Relaxed structures from a DFT study of La on Mg's site in MgZn7Se8 (F-43m)

They can include metastable forms and reference structures, such as a clean host or a free molecule. Learned potentials proposed many of the starting structures, and made any amorphous part.

A periodic cell (LaMg3Se32Zn28, charge +1), relaxed in r2SCAN:
64
Lattice="0 11.4043 0 -11.4043 0 0 0 0 11.4043" pbc="T T T"
Zn -0.026 5.679 0.026
Mg -5.641 5.765 0.035
Zn -5.727 11.38 0.026
Zn -8.457 2.949 0.104
Zn -2.983 2.943 0.051
Zn -8.463 8.423 0.05
Se -1.296 10.11 1.296
Se -4.308 1.426 1.433
Se -9.981 7.099 1.433
Se -4.168 7.237 1.442
Se -7.084 4.323 1.509
Se -1.452 4.265 1.451
Se -7.141 9.955 1.451
Se -9.757 1.65 1.764
Zn -2.775 0.023 2.774
Zn -11.384 8.633 2.775
Zn -5.702 2.849 2.893
Zn -8.558 5.706 2.892
Zn -2.865 5.736 2.865
Zn -5.669 8.542 2.865
Zn -0.051 2.943 2.982
Zn -8.464 11.356 2.982
Se -1.443 7.237 4.169
Se -4.169 9.964 4.169
Se -1.434 1.426 4.308
Se -7.131 1.476 4.32
Se -9.93 4.275 4.319
Se -4.278 4.298 4.278
Se -7.107 7.128 4.277
Se -9.98 9.973 4.308
Mg -0.035 5.764 5.641
Mg -5.641 11.37 5.641
Zn -2.893 2.849 5.702
Zn -5.725 5.682 5.724
Zn -8.558 8.512 5.701
Zn -2.865 8.542 5.669
Zn -0.027 11.38 5.727
Zn -8.581 2.824 5.763
Se -4.32 1.476 7.13
Se -1.509 4.322 7.084
Se -9.93 7.086 7.131
Se -4.278 7.128 7.106
Se -7.083 9.895 7.083
Se -1.452 9.955 7.141
Se -10.022 1.384 7.209
Se -7.151 4.254 7.151
Zn -0.104 2.949 8.457
Zn -0.051 8.423 8.462
Zn -8.457 11.3 8.456
Zn -2.983 11.356 8.464
Zn -5.763 2.824 8.581
Zn -8.581 5.642 8.58
Zn -2.892 5.706 8.558
Zn -5.701 8.512 8.557
Se -1.764 1.649 9.757
Se -9.756 9.64 9.756
Se -4.32 4.275 9.93
Se -7.131 7.085 9.93
Se -7.209 1.384 10.022
Se -10.022 4.198 10.021
Se -1.433 7.099 9.981
Se -4.308 9.973 9.98
La -10.958 0.446 10.958
Zn -2.774 8.633 11.384

A periodic cell (LaMg3Se32Zn28, charge -1), relaxed in r2SCAN:
64
Lattice="0 11.4043 0 -11.4043 0 0 0 0 11.4043" pbc="T T T"
Zn -3.001 2.955 0.009
Se -4.265 1.402 1.417
Se -1.402 4.261 1.38
Se -9.961 7.112 1.418
Se -7.1 9.963 1.391
Se -7.078 4.304 1.495
Se -4.234 7.123 1.46
Se -1.569 9.772 1.567
Se -9.706 1.665 1.655
Zn -5.659 2.85 2.844
Zn -8.518 5.733 2.848
Zn -2.823 5.674 2.844
Zn -5.679 8.535 2.835
Zn -11.375 2.93 2.918
Zn -11.37 8.466 2.888
Zn -8.457 11.371 2.905
Zn -2.895 11.371 2.879
Se -7.058 1.45 4.232
Se -1.43 1.426 4.208
Se -9.941 9.93 4.221
Se -9.921 4.34 4.25
Se -4.229 4.265 4.267
Se -7.098 7.143 4.269
Se -1.441 7.103 4.265
Se -4.264 9.923 4.263
Zn -8.508 2.873 5.6
Zn -11.377 11.394 5.591
Zn -2.777 2.882 5.732
Zn -5.67 5.701 5.671
Zn -2.836 8.528 5.679
Zn -8.462 8.602 5.745
Mg -5.781 11.303 5.747
Mg -0.029 5.653 5.77
Se -9.929 1.417 6.847
Se -4.291 1.459 7.038
Se -7.113 4.291 7.081
Se -4.244 7.112 7.096
Se -9.935 7.164 7.102
Se -1.404 9.991 7.076
Se -1.356 4.14 7.227
Se -7.239 9.989 7.248
Zn -5.737 8.575 8.428
Zn -2.968 11.356 8.417
Zn -5.674 2.86 8.495
Zn -2.801 5.629 8.451
Zn -8.532 5.744 8.508
Zn -0.011 8.504 8.501
Zn -11.022 2.445 8.877
Zn -9.287 0.75 9.24
Se -1.833 1.667 9.72
Se -4.3 4.332 9.894
Se -1.446 7.105 9.93
Se -7.116 7.164 9.901
Se -9.878 9.763 9.876
Se -4.271 9.935 9.935
Se -7.026 1.48 9.994
Se -9.914 4.382 9.996
La -0.045 0.242 11.35
Zn -8.443 2.95 11.356
Zn -11.397 5.738 11.368
Mg -5.711 5.743 11.385
Zn -8.515 8.483 11.388
Zn -2.888 8.482 11.357
Zn -5.672 11.386 11.362

A periodic cell (LaMg3Se32Zn28, charge +1), relaxed in r2SCAN:
64
Lattice="0 11.4043 0 -11.4043 0 0 0 0 11.4043" pbc="T T T"
Zn -0.04 5.675 0.03
Mg -5.64 5.787 0.034
Zn -2.75 8.674 0.011
Zn -5.743 11.373 0.032
Zn -3.015 2.938 0.063
Zn -8.508 8.433 0.068
Zn -8.452 2.964 0.157
Se -1.239 10.184 1.229
Se -4.326 1.414 1.44
Se -1.471 4.262 1.45
Se -10.01 7.097 1.444
Se -4.164 7.255 1.441
Se -7.078 4.344 1.523
Se -7.164 9.955 1.459
Se -9.785 1.642 1.773
Zn -2.75 -0.001 2.739
Zn -0.024 8.67 2.74
Zn -5.717 2.837 2.898
Zn -8.582 5.712 2.901
Zn -2.876 5.739 2.861
Zn -5.676 8.546 2.862
Zn -0.088 2.936 2.988
Zn -8.504 11.34 2.992
Se -1.454 7.252 4.156
Se -4.164 9.967 4.151
Se -1.451 1.414 4.312
Se -7.155 1.465 4.318
Se -9.948 4.266 4.321
Se -4.291 4.298 4.274
Se -7.119 7.132 4.277
Se -10.011 9.962 4.316
Mg -0.043 5.782 5.63
Mg -5.638 11.37 5.624
Zn -2.915 2.837 5.695
Zn -5.73 5.688 5.723
Zn -8.582 8.505 5.701
Zn -2.876 8.549 5.667
Zn -0.039 11.38 5.734
Zn -8.591 2.821 5.77
Se -4.339 1.474 7.136
Se -1.54 4.344 7.068
Se -9.951 7.091 7.148
Se -4.289 7.136 7.109
Se -7.078 9.884 7.066
Se -1.473 9.963 7.146
Se -10.04 1.381 7.231
Se -7.163 4.257 7.15
Zn -0.164 2.968 8.442
Zn -8.45 11.262 8.438
Zn -0.089 8.43 8.476
Zn -3.009 11.353 8.475
Zn -5.785 2.824 8.583
Zn -8.591 5.637 8.587
Zn -2.912 5.723 8.573
Zn -5.714 8.508 8.571
Se -1.785 1.642 9.772
Se -9.786 9.645 9.762
Se -4.338 4.274 9.932
Se -7.161 7.096 9.945
Se -7.24 1.378 10.033
Se -10.038 4.175 10.032
Se -1.45 7.101 9.998
Se -4.322 9.968 9.992
La -10.835 0.593 10.819

A periodic cell (LaMg3Se32Zn28, charge +1), relaxed in r2SCAN:
64
Lattice="0 11.4043 0 -11.4043 0 0 0 0 11.4043" pbc="T T T"
Zn -8.477 2.964 0.024
Zn -2.957 2.962 0.024
Zn -8.459 8.461 0.022
Se -4.293 1.454 1.41
Se -1.423 4.301 1.405
Se -9.973 7.135 1.41
Se -4.207 7.222 1.433
Se -7.125 10.003 1.404
Se -1.421 10.006 1.4
Se -7.1 4.327 1.464
Se -9.754 1.671 1.698
Zn -2.831 0.052 2.817
Zn -2.851 5.741 2.824
Zn -11.381 8.59 2.82
Zn -5.68 8.584 2.828
Zn -5.697 2.885 2.857
Zn -0.036 2.965 2.94
Zn -8.538 5.733 2.855
Zn -8.459 11.385 2.939
Se -4.267 4.323 4.246
Se -7.105 7.168 4.242
Se -1.46 7.224 4.183
Se -4.201 9.978 4.181
Se -7.129 1.508 4.275
Se -1.431 1.463 4.272
Se -9.921 4.305 4.274
Se -9.974 10.001 4.27
Mg -5.657 0.012 5.634
Mg -0.02 5.768 5.635
Zn -0.005 0.028 5.681
Zn -8.556 2.878 5.724
Zn -2.88 2.886 5.681
Zn -5.701 5.734 5.673
Zn -8.541 8.559 5.672
Zn -2.85 8.583 5.665
Se -9.99 1.434 7.143
Se -4.298 1.506 7.108
Se -7.121 4.307 7.104
Se -1.483 4.327 7.08
Se -9.925 7.137 7.096
Se -4.264 7.16 7.084
Se -7.092 9.944 7.074
Se -1.426 10.005 7.109
Zn -0.035 2.96 8.446
Zn -0.035 8.472 8.444
Zn -8.454 11.389 8.443
Zn -2.96 11.391 8.447
Zn -5.735 2.879 8.54
Zn -8.561 5.693 8.525
Zn -2.873 5.732 8.522
Zn -5.694 8.55 8.521
Se -1.715 1.678 9.732
Se -9.737 9.706 9.725
Se -4.289 4.304 9.906
Se -7.124 7.129 9.898
Se -1.431 7.143 9.949
Se -7.167 1.442 9.972
Se -9.993 4.27 9.97
Se -4.293 9.999 9.952
La -11.152 0.262 11.129
Zn -5.707 0.028 11.38
Zn -0.006 5.729 11.38
Mg -5.661 5.766 11.399
Zn -2.841 8.59 11.363

A periodic cell (LaMg7Se64Zn56, charge +1), relaxed in r2SCAN:
128
Lattice="-11.4043 0 11.4043 0 11.4043 11.4043 -11.4043 11.4043 0" pbc="T T T"
Mg -5.715 5.68 0.046
Zn -2.981 2.943 0.056
Zn -8.458 8.419 0.056
Zn -2.787 0.024 2.787
Zn -11.383 8.618 2.787
Zn -2.889 5.697 2.889
Zn -5.711 8.516 2.888
Zn -0.057 2.944 2.982
Zn -8.461 11.35 2.983
Se -4.307 4.254 4.306
Se -7.151 7.098 4.307
Se -9.977 9.963 4.308
Se -12.847 12.832 4.308
Zn -5.736 5.671 5.735
Mg -0.045 5.681 5.717
Zn -8.57 8.518 5.743
Zn -2.889 8.516 5.71
Zn -14.232 8.577 5.677
Zn -11.402 11.411 5.724
Mg -5.716 11.358 5.719
Zn -14.297 14.24 5.742
Zn -8.546 14.262 5.721
Se -12.829 9.98 7.139
Se -9.974 12.835 7.136
Se -7.167 4.238 7.167
Se -9.966 7.129 7.196
Se -4.307 7.098 7.15
Se -7.182 9.923 7.182
Se -15.681 12.842 7.197
Se -12.889 15.626 7.181
Zn -0.057 8.42 8.458
Zn -2.982 11.35 8.462
Zn -5.721 14.262 8.545
Zn -8.546 17.09 8.546
Zn -14.272 5.732 8.553
Zn -8.588 5.662 8.588
Zn -17.08 8.537 8.555
Zn -5.744 8.517 8.57
Zn -11.414 8.555 8.569
Zn -14.256 11.398 8.57
Zn -8.563 11.405 8.562
Zn -17.154 14.223 8.586
Zn -11.409 14.249 8.562
Zn -14.296 17.068 8.568
Se -10.029 4.206 10.029
Se -12.841 7.123 9.993
Se -7.196 7.128 9.967
Se -9.952 9.942 9.952
Se -15.686 9.968 9.993
Se -4.308 9.962 9.977
Se -18.607 12.778 10.031
Se -7.135 12.835 9.974
Se -12.863 12.854 9.954
Se -15.679 15.609 9.964
Se -9.974 15.673 9.973
Se -12.846 18.499 9.976
La -10.995 0.392 10.999
Zn -11.432 5.707 11.432
Zn -14.268 8.544 11.425
Zn -8.569 8.554 11.413
Zn -2.787 8.618 11.382
Zn -17.104 11.379 11.431
Mg -11.413 11.391 11.414
Zn -5.724 11.411 11.401
Zn -14.254 14.239 11.413
Zn -8.563 14.249 11.407
Zn -11.4 17.087 11.399
Mg -17.052 17.156 11.407
Zn -19.873 14.347 11.494
Se -12.724 21.491 12.723
Se -9.993 7.123 12.841
Se -7.139 9.98 12.829
Se -15.686 12.815 12.84
Se -4.308 12.831 12.847
Se -12.828 15.668 12.828
Se -9.976 18.499 12.846
Se -15.585 18.628 12.84
Se -12.859 4.272 12.859
Se -15.661 7.148 12.886
Se -18.537 9.949 12.858
Se -12.874 9.934 12.874
Se -9.954 12.854 12.864
Se -7.181 15.626 12.888
Se -18.492 15.719 12.9
Se -21.164 13.049 13.168
Zn -5.678 8.577 14.232
Zn -14.233 17.132 14.233
Zn -8.553 5.732 14.271
Zn -11.427 8.543 14.268
Zn -14.267 11.385 14.266
Zn -8.57 11.398 14.256
Zn -11.414 14.24 14.253
Zn -5.743 14.24 14.296
Zn -17.081 14.254 14.273
Zn -8.569 17.068 14.295
Se -12.84 18.627 15.585
Se -15.583 21.37 15.584
Se -12.885 7.147 15.661
Se -15.659 9.921 15.659
Se -9.993 9.968 15.686
Se -12.84 12.815 15.686
Se -7.197 12.842 15.682
Se -18.513 12.879 15.702
Se -9.964 15.609 15.678
Se -21.329 15.696 15.699
Se -15.66 15.709 15.66
Se -18.502 18.552 15.66
Zn -8.555 8.538 17.079
Zn -11.431 11.379 17.103
Zn -14.273 14.255 17.08
Zn -17.091 17.124 17.09
Mg -11.406 17.156 17.053
Mg -17.053 22.802 17.054
Zn -8.587 14.222 17.152
Se -12.858 9.949 18.536
Se -15.7 12.88 18.515
Se -18.517 15.694 18.517
Se -12.9 15.719 18.493
Se -21.332 18.509 18.512
Se -15.66 18.553 18.503
Se -18.494 21.312 18.494
Se -10.03 12.778 18.606
Zn -11.494 14.346 19.873
Zn -19.87 22.722 19.869
Se -13.165 13.047 21.167
Se -21.157 21.035 21.157
Se -15.698 15.696 21.329
Se -18.511 18.507 21.333

A periodic cell (LaMg3Se32Zn28, charge +1), relaxed in r2SCAN:
64
Lattice="0 11.4043 0 -11.4043 0 0 0 0 11.4043" pbc="T T T"
Zn -8.451 2.901 0.012
Zn -2.919 2.902 0.038
Zn -11.378 5.668 0.012
Mg -5.662 5.696 0.018
Zn -8.451 8.439 0.043
Zn -5.68 11.371 0.015
Se -4.264 1.407 1.438
Se -1.402 4.248 1.436
Se -9.951 7.095 1.439
Se -7.103 9.952 1.441
Se -7.096 4.261 1.489
Se -4.222 7.131 1.482
Se -1.537 9.827 1.555
Se -9.747 1.612 1.67
Zn -5.672 2.841 2.881
Zn -8.52 5.681 2.879
Zn -2.828 5.676 2.868
Zn -11.363 8.489 2.897
Zn -5.676 8.519 2.871
Zn -8.451 11.356 2.949
Zn -2.88 11.4 2.901
Zn -0.01 2.899 2.955
Se -1.403 1.394 4.293
Se -7.105 1.459 4.291
Se -9.903 4.248 4.29
Se -4.24 4.258 4.287
Se -7.093 7.104 4.289
Se -1.444 7.135 4.255
Se -4.224 9.908 4.261
Se -9.949 9.95 4.289
Zn -8.523 2.835 5.734
Zn -2.83 2.828 5.71
Mg -11.383 5.699 5.692
Zn -5.671 5.673 5.713
Zn -8.52 8.517 5.711
Zn -2.829 8.521 5.714
Zn -11.377 11.37 5.716
Mg -5.663 11.375 5.694
Se -9.953 1.395 7.147
Se -4.255 1.454 7.136
Se -7.096 4.254 7.14
Se -1.445 4.259 7.126
Se -9.904 7.104 7.142
Se -4.245 7.104 7.132
Se -7.096 9.905 7.131
Se -1.401 9.955 7.142
Zn -11.371 2.902 8.481
Zn -0.006 8.443 8.495
Zn -8.447 11.384 8.495
Zn -2.909 11.362 8.485
Zn -5.687 2.825 8.564
Zn -8.522 5.665 8.559
Zn -2.831 5.675 8.553
Zn -5.67 8.517 8.553
Se -1.635 1.623 9.773
Se -9.739 9.718 9.78
Se -4.254 4.254 9.936
Se -7.102 7.104 9.936
Se -7.108 1.398 9.995
Se -9.951 4.242 9.99
Se -1.401 7.093 9.988
Se -4.257 9.958 9.979
La -11.3 0.061 11.324
Zn -2.881 8.481 11.383

A periodic cell (LaMg7Se64Zn56, charge +1), relaxed in r2SCAN:
128
Lattice="-11.4043 0 11.4043 0 11.4043 11.4043 -11.4043 11.4043 0" pbc="T T T"
Zn -2.929 2.929 0.024
Mg -5.701 5.697 0.017
Zn -8.474 8.476 0.022
Zn -2.924 0.032 2.918
Zn -5.72 2.866 2.863
Zn -0.027 2.931 2.926
Zn -8.548 5.695 2.858
Zn -2.869 5.719 2.866
Zn -11.381 8.494 2.913
Zn -5.694 8.542 2.863
Zn -8.479 11.385 2.927
Se -4.284 4.278 4.28
Se -7.133 7.126 4.278
Se -9.978 9.98 4.282
Se -12.838 12.839 4.284
Mg -5.695 0.019 5.693
Zn -8.546 2.863 5.69
Zn -2.868 2.867 5.717
Mg -11.387 5.708 5.694
Zn -5.711 5.702 5.702
Mg -0.021 5.697 5.7
Zn -8.549 8.547 5.711
Zn -2.868 8.541 5.689
Zn -14.253 8.558 5.709
Zn -11.41 11.413 5.715
Mg -5.704 11.386 5.702
Zn -8.553 14.261 5.713
Se -7.133 4.275 7.129
Se -4.284 7.123 7.125
Se -12.831 9.98 7.129
Se -9.98 12.833 7.129
Se -9.947 7.165 7.162
Se -7.168 9.945 7.162
Se -15.647 12.864 7.165
Se -12.867 15.644 7.165
Zn -8.475 0.027 8.47
Zn -11.384 2.931 8.477
Zn -5.694 2.862 8.542
Zn -14.256 5.723 8.547
Zn -8.547 5.716 8.543
Zn -2.867 5.69 8.539
Zn -5.72 8.542 8.538
Zn -0.027 8.475 8.471
Zn -17.092 8.557 8.547
Zn -2.929 11.383 8.477
Zn -5.717 14.259 8.548
Zn -8.552 17.098 8.549
Zn -11.404 8.559 8.553
Zn -14.254 11.41 8.556
Zn -8.559 11.406 8.554
Zn -11.408 14.254 8.557
Se -7.166 7.163 9.944
Se -9.947 9.946 9.944
Se -12.863 12.861 9.947
Se -15.646 15.642 9.943
Se -9.98 4.286 9.977
Se -12.834 7.133 9.978
Se -15.68 9.978 9.978
Se -4.29 9.975 9.97
Se -18.529 12.832 9.976
Se -7.133 12.832 9.975
Se -9.979 15.68 9.975
Se -12.837 18.525 9.97
Zn -8.48 2.931 11.38
Zn -11.413 5.721 11.409
Mg -5.698 5.706 11.384
Zn -2.923 8.488 11.376
Zn -14.258 8.558 11.407
Zn -8.558 8.558 11.4
La -22.776 11.401 11.375
Zn -17.094 11.405 11.405
Mg -11.406 11.4 11.405
Zn -5.72 11.408 11.401
Zn -14.253 14.254 11.401
Zn -8.56 14.255 11.404
Zn -11.408 17.096 11.398
Se -12.841 4.286 12.838
Se -9.982 7.133 12.831
Se -18.528 9.974 12.835
Se -7.133 9.979 12.828
Se -15.68 12.83 12.83
Se -4.29 12.837 12.832
Se -12.831 15.679 12.827
Se -9.978 18.527 12.827
Se -15.65 7.163 12.865
Se -12.867 9.945 12.864
Se -9.949 12.862 12.86
Se -7.169 15.646 12.863
Se -18.533 15.685 12.876
Se -15.673 18.541 12.874
Se -21.186 13.035 13.031
Se -13.017 21.209 13.007
Zn -5.715 8.557 14.25
Zn -11.404 14.255 14.249
Zn -8.552 5.724 14.254
Zn -11.411 8.558 14.254
Zn -14.256 11.404 14.252
Zn -8.558 11.41 14.251
Zn -17.094 14.263 14.253
Zn -14.253 17.101 14.251
Se -12.867 7.162 15.648
Se -15.648 9.943 15.644
Se -7.166 12.864 15.645
Se -9.946 15.644 15.641
Se -9.981 9.978 15.676
Se -12.832 12.83 15.676
Se -18.533 12.882 15.678
Se -21.332 15.681 15.676
Se -15.679 15.686 15.676
Se -18.529 18.535 15.677
Se -12.875 18.544 15.668
Se -15.672 21.336 15.668
Zn -8.551 8.557 17.088
Zn -11.41 11.404 17.09
Zn -14.257 14.262 17.088
Zn -17.105 17.112 17.102
Se -12.839 9.972 18.524
Se -9.98 12.832 18.524
Se -15.679 12.881 18.53
Se -18.53 15.685 18.527
Se -12.878 15.683 18.528
Se -21.334 18.532 18.525
Se -15.679 18.536 18.525
Se -18.529 21.338 18.525
Se -13.033 13.032 21.185
Se -21.168 21.166 21.163
Se -15.678 15.68 21.327
Se -18.528 18.531 21.331

A periodic cell (LaMg7Se64Zn56, charge +1), relaxed in r2SCAN:
128
Lattice="-11.4043 0 11.4043 0 11.4043 11.4043 -11.4043 11.4043 0" pbc="T T T"
Mg -5.714 5.685 0.039
Zn -2.989 2.95 0.055
Zn -8.458 8.419 0.055
Zn -2.741 0.021 2.739
Zn -11.388 8.666 2.741
Zn -2.886 5.702 2.885
Zn -5.709 8.519 2.888
Zn -0.058 2.949 2.986
Zn -8.461 11.351 2.988
Se -4.305 4.258 4.304
Se -7.151 7.101 4.308
Se -9.979 9.965 4.306
Se -12.847 12.834 4.304
Mg -5.629 0 5.629
Mg -11.403 5.776 5.627
Zn -5.732 5.676 5.734
Mg -0.04 5.686 5.714
Zn -8.573 8.522 5.744
Zn -2.886 8.522 5.706
Zn -14.226 8.586 5.659
Zn -11.4 11.417 5.718
Mg -5.715 11.365 5.716
Zn -14.295 14.243 5.74
Se -4.306 7.104 7.149
Se -12.829 9.985 7.133
Se -9.972 12.841 7.132
Se -7.17 4.24 7.169
Se -9.967 7.131 7.199
Se -7.18 9.928 7.18
Se -15.683 12.846 7.198
Se -12.887 15.631 7.178
Zn -14.272 5.747 8.542
Zn -0.058 8.421 8.456
Zn -17.073 8.543 8.547
Zn -2.989 11.353 8.457
Zn -8.59 5.659 8.589
Zn -5.743 8.523 8.57
Zn -11.416 8.563 8.566
Zn -14.253 11.403 8.565
Zn -8.562 11.411 8.561
Zn -17.16 14.224 8.587
Zn -11.407 14.254 8.56
Zn -14.294 17.073 8.567
Se -9.95 9.946 9.95
Se -10.039 4.191 10.036
Se -12.839 7.128 9.989
Se -7.197 7.13 9.965
Se -15.686 9.975 9.989
Se -4.304 9.966 9.976
Se -18.627 12.773 10.037
Se -7.132 12.841 9.971
Se -12.862 12.858 9.951
Se -15.68 15.61 9.962
Se -9.971 15.679 9.969
Se -12.846 18.505 9.975
La -10.863 0.536 10.862
Zn -11.437 5.71 11.433
Mg -5.628 5.774 11.403
Zn -14.269 8.55 11.423
Zn -8.565 8.562 11.412
Zn -2.741 8.667 11.386
Zn -17.107 11.379 11.433
Mg -11.41 11.397 11.41
Zn -5.718 11.417 11.397
Zn -14.251 14.246 11.41
Zn -8.561 14.254 11.405
Zn -11.397 17.096 11.395
Zn -19.865 14.362 11.528
Se -12.644 21.571 12.644
Se -9.992 7.128 12.835
Se -7.132 9.984 12.826
Se -15.685 12.82 12.835
Se -4.304 12.834 12.845
Se -12.827 15.677 12.825
Se -9.977 18.504 12.846
Se -15.559 18.656 12.824
Se -12.86 4.274 12.858
Se -15.66 7.152 12.883
Se -18.537 9.95 12.86
Se -12.873 9.94 12.871
Se -9.952 12.859 12.862
Se -7.179 15.631 12.886
Se -18.475 15.74 12.899
Se -21.172 13.045 13.178
Zn -5.661 8.585 14.225
Zn -11.413 14.246 14.248
Zn -14.227 17.152 14.225
Zn -8.545 5.746 14.267
Zn -11.425 8.549 14.265
Zn -14.266 11.391 14.262
Zn -8.565 11.403 14.25
Zn -5.741 14.242 14.294
Zn -17.074 14.263 14.271
Zn -8.569 17.072 14.294
Se -15.653 15.724 15.649
Se -12.826 18.655 15.559
Se -15.558 21.389 15.557
Se -12.883 7.152 15.659
Se -15.657 9.926 15.656
Se -9.991 9.977 15.682
Se -12.837 12.821 15.682
Se -7.198 12.846 15.683
Se -18.51 12.889 15.696
Se -9.964 15.609 15.68
Se -21.323 15.706 15.691
Se -18.49 18.563 15.651
Zn -8.547 8.545 17.067
Zn -11.435 11.38 17.103
Zn -19.951 14.27 17.119
Zn -14.273 14.266 17.068
Zn -17.087 17.128 17.086
Zn -8.589 14.223 17.158
Se -12.86 9.952 18.536
Se -15.696 12.891 18.507
Se -18.515 15.701 18.513
Se -12.902 15.743 18.471
Se -21.327 18.52 18.504
Se -15.654 18.565 18.488
Se -18.477 21.316 18.475
Se -10.041 12.774 18.624
Zn -17.123 14.268 19.947
Zn -11.534 14.363 19.86
Zn -19.95 17.099 19.945
Zn -19.862 22.691 19.856
Se -13.18 13.045 21.17
Se -21.168 21.032 21.166
Se -15.693 15.706 21.32
Se -18.507 18.517 21.326

A periodic cell (LaMg7Se64Zn56, charge +1), relaxed in r2SCAN:
128
Lattice="-11.4043 0 11.4043 0 11.4043 11.4043 -11.4043 11.4043 0" pbc="T T T"
Zn -2.919 2.919 0.028
Mg -5.696 5.687 0.029
Zn -8.476 8.473 0.026
Zn -2.937 0.027 2.939
Zn -5.716 2.864 2.868
Zn -0.026 2.919 2.922
Zn -8.541 5.691 2.867
Zn -2.871 5.714 2.874
Zn -11.383 8.472 2.937
Zn -5.694 8.535 2.871
Zn -8.485 11.38 2.923
Se -4.283 4.272 4.29
Se -7.128 7.118 4.289
Se -9.978 9.972 4.285
Se -12.835 12.829 4.286
Mg -5.703 0.023 5.708
Zn -8.543 2.86 5.696
Zn -2.862 2.861 5.72
Mg -11.376 5.694 5.709
Zn -5.706 5.696 5.716
Mg -0.025 5.686 5.701
Zn -8.544 8.544 5.715
Zn -2.867 8.535 5.699
Zn -14.252 8.554 5.717
Zn -11.406 11.404 5.719
Mg -5.701 11.373 5.709
Zn -8.55 14.249 5.717
Se -7.129 4.271 7.139
Se -4.281 7.119 7.139
Se -12.829 9.977 7.135
Se -9.979 12.824 7.135
Se -9.944 7.164 7.166
Se -7.167 9.938 7.17
Se -15.643 12.86 7.169
Se -12.866 15.637 7.174
Zn -8.477 0.027 8.48
Zn -11.375 2.92 8.488
Zn -8.548 5.718 8.55
Zn -0.024 8.472 8.478
Zn -2.92 11.381 8.488
Zn -14.253 5.716 8.554
Zn -17.091 8.548 8.558
Zn -5.713 8.546 8.551
Zn -11.402 8.557 8.557
Zn -14.25 11.405 8.56
Zn -8.558 11.403 8.56
Zn -11.402 14.247 8.564
Zn -17.092 14.26 8.551
Zn -5.715 14.252 8.553
Zn -14.263 17.093 8.551
Zn -8.551 17.091 8.556
Se -7.164 7.163 9.949
Se -9.946 9.943 9.948
Se -15.639 15.636 9.95
Se -9.976 4.286 9.981
Se -12.829 7.131 9.982
Se -15.676 9.975 9.982
Se -4.282 9.974 9.984
Se -18.523 12.827 9.981
Se -7.132 12.826 9.982
Se -12.858 12.855 9.952
Se -9.979 15.674 9.983
Se -12.831 18.525 9.984
Zn -8.484 2.921 11.379
Zn -11.415 5.718 11.417
Mg -5.705 5.692 11.38
Zn -2.934 8.471 11.384
Zn -14.256 8.554 11.411
Zn -8.557 8.558 11.405
Zn -17.091 11.393 11.415
Mg -11.402 11.397 11.409
Zn -5.718 11.408 11.412
Zn -14.245 14.246 11.408
Zn -8.558 14.25 11.407
Zn -11.4 17.091 11.41
La -11.394 22.747 11.414
Se -12.841 4.284 12.845
Se -9.979 7.129 12.834
Se -18.527 9.966 12.84
Se -7.133 9.978 12.832
Se -15.676 12.823 12.832
Se -4.283 12.832 12.841
Se -12.826 15.673 12.833
Se -9.976 18.525 12.839
Se -15.648 7.16 12.87
Se -12.864 9.941 12.868
Se -9.946 12.859 12.864
Se -7.168 15.64 12.871
Se -18.534 15.671 12.879
Se -15.687 18.523 12.877
Se -21.201 13.013 13.016
Se -13.05 21.169 13.051
Zn -8.553 5.713 14.256
Zn -11.409 8.553 14.26
Zn -5.717 8.553 14.253
Zn -14.253 11.399 14.258
Zn -8.556 11.409 14.256
Zn -17.092 14.251 14.26
Zn -11.399 14.251 14.254
Zn -14.253 17.093 14.254
Se -15.644 9.935 15.649
Se -7.165 12.863 15.65
Se -9.941 15.64 15.646
Se -12.867 7.159 15.653
Se -9.978 9.975 15.68
Se -12.828 12.826 15.68
Se -18.533 12.867 15.68
Se -21.334 15.668 15.676
Se -15.679 15.679 15.681
Se -18.531 18.529 15.68
Se -12.874 18.523 15.689
Se -15.686 21.332 15.688
Zn -8.554 8.549 17.097
Zn -11.411 11.395 17.094
Zn -14.254 14.256 17.096
Zn -17.105 17.107 17.105
Se -12.835 9.967 18.531
Se -9.976 12.828 18.527
Se -15.674 12.872 18.537
Se -18.53 15.675 18.533
Se -12.874 15.673 18.54
Se -21.339 18.522 18.532
Se -15.678 18.529 18.532
Se -18.531 21.33 18.536
Se -13.008 13.008 21.21
Se -21.173 21.171 21.177
Se -15.672 15.669 21.336
Se -18.528 18.523 21.344

A periodic cell (LaMg3Se32Zn28, charge +1), relaxed in HSE06:
64
Lattice="0 11.4043 0 -11.4043 0 0 0 0 11.4043" pbc="T T T"
Zn -0.02 5.683 0.02
Mg -5.638 5.768 0.03
Zn -5.723 11.386 0.02
Zn -8.459 2.947 0.092
Zn -2.985 2.935 0.064
Zn -8.47 8.42 0.064
Se -1.288 10.119 1.288
Se -4.31 1.418 1.442
Se -1.446 4.267 1.446
Se -9.988 7.096 1.443
Se -4.173 7.234 1.442
Se -7.14 9.96 1.445
Se -7.083 4.323 1.499
Se -9.756 1.65 1.767
Zn -2.777 0.013 2.777
Zn -11.394 8.629 2.777
Zn -5.701 2.852 2.895
Zn -8.554 5.705 2.895
Zn -2.858 5.734 2.858
Zn -5.673 8.548 2.858
Zn -0.064 2.935 2.985
Zn -8.471 11.342 2.985
Se -1.443 7.233 4.173
Se -4.173 9.963 4.172
Se -1.443 1.418 4.31
Se -7.136 1.471 4.315
Se -9.935 4.27 4.315
Se -4.273 4.302 4.273
Se -7.104 7.133 4.273
Se -9.988 9.963 4.31
Mg -0.03 5.767 5.638
Mg -5.638 11.376 5.638
Zn -2.895 2.852 5.701
Zn -5.716 5.69 5.715
Zn -8.554 8.511 5.7
Zn -2.858 8.548 5.672
Zn -0.02 11.386 5.723
Zn -8.577 2.829 5.763
Se -4.315 1.471 7.136
Se -7.144 4.262 7.143
Se -1.499 4.323 7.083
Se -9.935 7.091 7.135
Se -4.273 7.133 7.104
Se -7.083 9.907 7.083
Se -1.446 9.96 7.139
Se -10.017 1.388 7.204
Zn -0.092 2.946 8.46
Zn -0.064 8.42 8.47
Zn -8.46 11.313 8.459
Zn -2.986 11.342 8.47
Zn -5.763 2.829 8.577
Zn -8.577 5.643 8.577
Zn -2.895 5.705 8.554
Zn -5.701 8.511 8.554
Se -1.767 1.649 9.757
Se -9.757 9.638 9.756
Se -4.315 4.27 9.935
Se -7.135 7.09 9.935
Se -7.204 1.388 10.017
Se -10.018 4.202 10.017
Se -1.443 7.096 9.988
Se -4.31 9.963 9.988
La -10.968 0.438 10.968
Zn -2.776 8.63 11.393
